Relaxed structures: I4/m XeIF7(110) on I-4 Cu2ZnSnS4(001)

1 cell of XeIF7(110) on 2 of Cu2ZnSnS4(001), with [1-1-1] along [110]; the film is strained by +2.9% and +2.4% in the plane and −2.1% along its normal. The learned potential PET-MAD placed the film on the substrate, for up to three pairs of terminations. DFT then relaxed up to 6 Å on each side of the interface, with the rest of the substrate held and the rest of the film rigid, and the same atoms of each slab alone.

The interface (20 Cu, 56 F, 8 I, 40 S, 10 Sn, 8 Xe and 10 Zn atoms), relaxed in r2SCAN+rVV10:
152
Lattice="5.3958 5.3958 0 -5.3958 5.3958 0 0 0 64" pbc="T T F"
Sn -2.011 4.812 7.098
Cu -0.123 2.827 8.017
S 1.45 4.235 8.216
S 3.944 6.588 8.217
S -4.053 4.078 8.318
S -1.204 6.821 8.3
Zn 2.673 2.724 9.389
Cu 0.039 0.102 9.489
Zn 2.616 7.963 9.473
Cu -0.026 5.345 9.55
S 4.023 4.155 10.834
S -1.45 4.073 10.904
S 1.371 6.588 10.923
S -3.949 6.685 10.889
Sn 0.007 2.693 12.231
Sn -0.009 8.102 12.214
Cu -2.689 5.389 12.273
Cu 2.738 5.356 12.266
S -3.968 4.091 13.664
S 1.427 4.091 13.664
S -1.427 6.701 13.664
S 3.968 6.701 13.664
Zn 0 0 14.964
Cu -2.698 2.698 14.964
Cu 2.698 2.698 14.964
Zn 0 5.396 14.964
S 1.305 1.427 16.264
S -1.305 3.968 16.264
S 1.305 6.823 16.264
S -1.305 9.364 16.264
Cu 0 2.698 17.656
Sn -2.698 5.396 17.656
Sn 2.698 5.396 17.656
Cu 0 8.094 17.656
S -1.27 1.393 19.049
S 1.27 4.003 19.049
S -1.27 6.789 19.049
S 1.27 9.399 19.049
Cu 0 0 20.349
Zn -2.698 2.698 20.349
Zn 2.698 2.698 20.349
Cu 0 5.396 20.349
S -1.393 4.125 21.649
S 4.003 4.125 21.649
S -4.003 6.666 21.649
S 1.393 6.666 21.649
Sn 0 2.698 23.041
Cu -2.698 5.396 23.041
Cu 2.698 5.396 23.041
Sn 0 8.094 23.041
S -3.968 4.091 24.433
S 1.427 4.091 24.433
S -1.427 6.701 24.433
S 3.968 6.701 24.433
Zn 0 0 25.733
Cu -2.698 2.698 25.733
Cu 2.698 2.698 25.733
Zn 0 5.396 25.733
S 1.305 1.427 27.033
S -1.305 3.968 27.033
S 1.305 6.823 27.033
S -1.305 9.364 27.033
Cu -0.012 2.696 28.312
Sn 2.684 5.391 28.434
Sn -2.691 5.389 28.536
Cu -0.016 8.072 28.475
S -1.28 1.501 29.685
S 1.192 3.957 29.697
S -1.216 6.793 29.947
S 1.269 9.322 29.895
Cu -0.069 0.09 30.959
Zn 2.616 2.784 31.148
Cu 0.059 5.276 31.259
Zn 2.73 7.991 31.337
S 3.518 4.706 32.123
S -4.076 6.668 32.273
S 1.926 6.053 32.357
S -1.29 3.978 32.532
F 0.509 8.68 33.039
Cu -2.651 5.385 33.404
F -0.622 6.608 34.208
Sn 0.284 2.371 34.416
F 1.933 3.488 34.357
I -0.728 8.509 34.583
F -3.326 6.189 35.085
F -0.341 10.314 35.095
F 0.889 8.222 35.401
F -1.406 8.052 36.26
Xe 2.14 5.536 36.936
Xe -3.38 5.966 37.404
F -0.853 4.144 38.07
F -0.427 9.595 38.086
F -0.598 1.591 38.511
F -3.183 3.369 38.627
F -0.068 7.031 38.694
F -3.547 5.897 39.313
F -1.941 8.241 39.516
I -1.106 3.08 39.655
F 0.741 3.353 39.653
I -0.135 8.626 39.733
F 2.164 6.686 40.413
F -1.114 4.737 40.607
F 4.427 4.73 40.615
F -0.559 2.181 41.307
F -0.355 7.58 41.314
F -3.543 3.96 41.532
Xe -3.376 5.848 42.295
Xe 2.033 5.82 42.255
F 2.195 2.35 43.042
F -0.981 9.463 43.245
F -0.785 4.088 43.264
F -0.232 1.525 43.937
F -0.34 6.928 43.959
F 1.899 4.944 44.096
I -1.064 8.454 44.839
F -2.058 2.742 44.855
I -0.268 3.198 44.855
F 0.724 8.963 44.86
F -3.232 6.686 45.544
F -0.969 4.73 45.747
F 4.282 4.737 45.739
F -0.355 2.184 46.446
F -0.559 7.577 46.439
F 1.853 3.96 46.664
Xe -3.363 5.82 47.387
Xe 2.02 5.848 47.426
F 2.195 7.746 48.174
F -0.981 4.067 48.376
F -0.785 9.484 48.396
F -0.34 1.532 49.091
F -0.232 6.92 49.068
F -3.497 4.944 49.227
I -1.007 3.089 50.011
F 0.817 3.468 49.954
I -0.176 8.593 49.992
F -2.01 8.276 50.104
F 2.318 6.64 50.723
F -0.966 4.78 50.914
F 4.726 4.767 50.985
F -0.487 2.258 51.66
F -0.262 7.628 51.654
F -3.404 3.912 51.806
Xe -3.394 5.804 52.563
Xe 2.151 5.753 52.552
F 2.004 2.256 53.365
F -0.833 4.215 53.765
F -0.652 1.534 54.369
F 1.989 4.897 54.366
I -0.095 3.181 55.219
F -1.87 3.162 55.744
F -0.075 4.76 56.277
F 0.147 2.191 56.829

The strained slab of I4/m XeIF7(110) alone (56 F, 8 I and 8 Xe atoms), relaxed in r2SCAN+rVV10:
72
Lattice="5.3958 5.3958 0 -5.3958 5.3958 0 0 0 38.4" pbc="T T F"
F -1.197 9.494 7.156
F -0.984 6.929 7.753
F 0.671 8.573 8.451
I -1.139 8.511 8.771
F -3.202 6.73 9.641
F 4.682 4.757 9.67
F -0.52 7.53 10.294
F 2.15 3.986 10.723
Xe -3.351 5.887 11.443
Xe 2.139 5.834 11.493
F 2.146 7.729 12.241
F -0.933 4.002 12.392
F -0.784 9.406 12.417
F -0.522 1.502 13.07
F -0.316 6.895 13.113
F -3.514 5.009 13.274
I -1.053 3.056 14.042
F 0.763 3.385 13.981
I -0.247 8.558 14.034
F -2.058 8.196 14.121
F 2.249 6.674 14.753
F -1.029 4.725 14.947
F 4.511 4.718 14.955
F -0.474 2.169 15.647
F -0.27 7.568 15.654
F -3.458 3.948 15.872
Xe -3.291 5.836 16.634
Xe 2.118 5.809 16.595
F 2.28 2.338 17.382
F -0.7 4.076 17.604
F -0.896 9.451 17.584
F -0.148 1.513 18.276
F -0.255 6.916 18.299
F 1.984 4.932 18.435
F -1.973 2.73 19.195
I -0.183 3.186 19.194
I -0.979 8.442 19.179
F 0.808 8.951 19.2
F -3.147 6.674 19.884
F -0.884 4.718 20.087
F 4.367 4.725 20.079
F -0.27 2.172 20.786
F -0.474 7.565 20.779
F 1.938 3.948 21.004
Xe -3.278 5.809 21.727
Xe 2.105 5.836 21.766
F 2.28 7.734 22.514
F -0.896 4.056 22.716
F -0.7 9.472 22.736
F -0.255 1.52 23.431
F -0.148 6.909 23.408
F -3.412 4.932 23.567
F 0.902 3.456 24.294
I -0.092 8.581 24.332
I -0.922 3.077 24.35
F -1.925 8.264 24.444
F 2.403 6.628 25.063
F -0.882 4.769 25.254
F -0.584 10.151 25.325
F -0.402 2.247 26
F -0.177 7.616 25.993
F -3.319 3.9 26.146
Xe 2.236 5.742 26.892
Xe -3.309 5.793 26.903
F 2.089 2.244 27.705
F -0.748 4.203 28.105
F -0.567 1.523 28.709
F 2.074 4.885 28.706
I -0.01 3.17 29.558
F -1.785 3.15 30.083
F 0.01 4.748 30.617
F 0.232 2.179 31.169

The interface (20 Cu, 56 F, 8 I, 40 S, 10 Sn, 8 Xe and 10 Zn atoms), relaxed in r2SCAN+rVV10:
152
Lattice="5.3958 5.3958 0 -5.3958 5.3958 0 0 0 64.8" pbc="T T F"
Cu 2.668 2.717 6.734
Zn 0.033 10.752 6.906
S -1.291 3.991 7.294
S 1.276 6.786 7.289
S 1.306 1.464 7.689
S -1.312 9.31 7.685
Cu -0.228 2.874 8.907
Sn -2.445 5.202 8.881
Sn 2.458 5.595 8.872
Cu 0.237 7.917 8.903
S -1.304 1.371 10.278
S 1.247 4.002 10.275
S -1.238 6.794 10.281
S 1.303 9.428 10.274
Zn -2.701 2.701 11.584
Zn 2.698 2.699 11.555
Cu 0.001 5.392 11.598
Cu 5.391 5.397 11.567
S -1.393 4.125 12.874
S 4.003 4.125 12.874
S -4.003 6.666 12.874
S 1.393 6.666 12.874
Sn 0 2.698 14.267
Cu -2.698 5.396 14.267
Cu 2.698 5.396 14.267
Sn 0 8.094 14.267
S -3.968 4.091 15.659
S 1.427 4.091 15.659
S -1.427 6.701 15.659
S 3.968 6.701 15.659
Zn 0 0 16.959
Cu -2.698 2.698 16.959
Cu 2.698 2.698 16.959
Zn 0 5.396 16.959
S 1.305 1.427 18.259
S -1.305 3.968 18.259
S 1.305 6.823 18.259
S -1.305 9.364 18.259
Cu 0 2.698 19.651
Sn -2.698 5.396 19.651
Sn 2.698 5.396 19.651
Cu 0 8.094 19.651
S -1.27 1.393 21.044
S 1.27 4.003 21.044
S -1.27 6.789 21.044
S 1.27 9.399 21.044
Cu 0 0 22.343
Zn -2.698 2.698 22.343
Zn 2.698 2.698 22.343
Cu 0 5.396 22.343
S -1.393 4.125 23.643
S 4.003 4.125 23.643
S -4.003 6.666 23.643
S 1.393 6.666 23.643
Sn 0 2.698 25.036
Cu -2.698 5.396 25.036
Cu 2.698 5.396 25.036
Sn 0 8.094 25.036
S -3.968 4.091 26.428
S 1.427 4.091 26.428
S -1.427 6.701 26.428
S 3.968 6.701 26.428
Cu 2.676 2.69 27.714
Cu 2.691 8.097 27.75
Zn 0.002 0.001 27.765
Zn -0.004 5.397 27.762
S 1.31 1.429 29.016
S -1.334 3.987 29.023
S 1.308 6.814 29.019
S -1.325 9.342 28.984
Cu -0.09 2.666 30.407
Cu -0.06 8.057 30.413
Sn 2.66 5.318 30.452
Sn -2.7 5.429 30.499
S 1.136 9.516 31.743
S 1.198 3.917 31.775
S 4.109 6.679 31.79
S -1.372 6.904 31.845
Cu 0.312 5.696 32.595
Zn 2.476 7.96 32.68
F 1.236 6.944 33.772
F -2.132 3.407 34.291
F -3.782 4.84 35.897
I -3.008 3.12 36.166
F 3.631 7.113 36.364
F -1.52 4.134 36.522
F 0.952 6.564 37.047
F -3.27 3.314 37.983
Xe -0.096 0.495 38.857
Xe 0.668 6.007 39.054
F -1.35 3.334 39.92
F -1.274 8.424 39.969
F 1.554 3.146 40.332
F -2.221 6.256 40.597
F 1.539 9.104 40.612
F 0.387 5.524 40.934
F 2.76 7.204 41.388
I -2.367 8.125 41.477
I -2.237 3.602 41.598
F 3.259 4.58 41.556
F -4.181 5.905 42.27
F -0.741 2.771 42.472
F -0.734 8.022 42.464
F 2.106 3.181 43.164
F -3.287 3.386 43.171
F -1.511 5.593 43.389
Xe 0.35 0.377 44.112
Xe 0.377 5.76 44.152
F 2.275 5.936 44.899
F -1.403 2.759 45.101
F -1.382 8.351 45.121
F 1.45 3.508 45.793
F 1.457 8.796 45.816
F 4.869 5.639 45.953
I -2.412 2.676 46.696
I 3.123 3.473 46.711
F -1.904 4.464 46.717
F -2.729 7.078 46.712
F 1.215 5.905 47.401
F -0.734 2.627 47.596
F -0.741 8.167 47.604
F 2.109 3.385 48.303
F 2.106 8.577 48.296
F 3.885 5.593 48.521
Xe 0.35 5.773 49.244
Xe -5.019 5.76 49.283
F -3.12 5.936 50.031
F -1.403 8.155 50.233
F -1.382 2.956 50.253
F 1.457 3.4 50.948
F 1.45 8.904 50.925
F -0.527 5.639 51.084
I -2.273 3.564 51.849
F 3.393 4.557 51.811
I -2.381 8.129 51.867
F 2.806 7.126 51.961
F -4.227 6.058 52.58
F -0.704 3.071 52.842
F -0.69 8.17 52.771
F 2.184 3.253 53.517
F -3.238 3.479 53.51
F -1.559 5.732 53.663
Xe 0.283 0.496 54.409
Xe 0.334 5.742 54.42
F 2.181 5.744 55.222
F -1.256 8.304 55.622
F 1.459 3.089 56.226
F 4.822 5.73 56.223
I 3.107 3.645 57.075
F -2.308 7.266 57.6
F -0.711 9.061 58.134
F 2.117 3.887 58.686
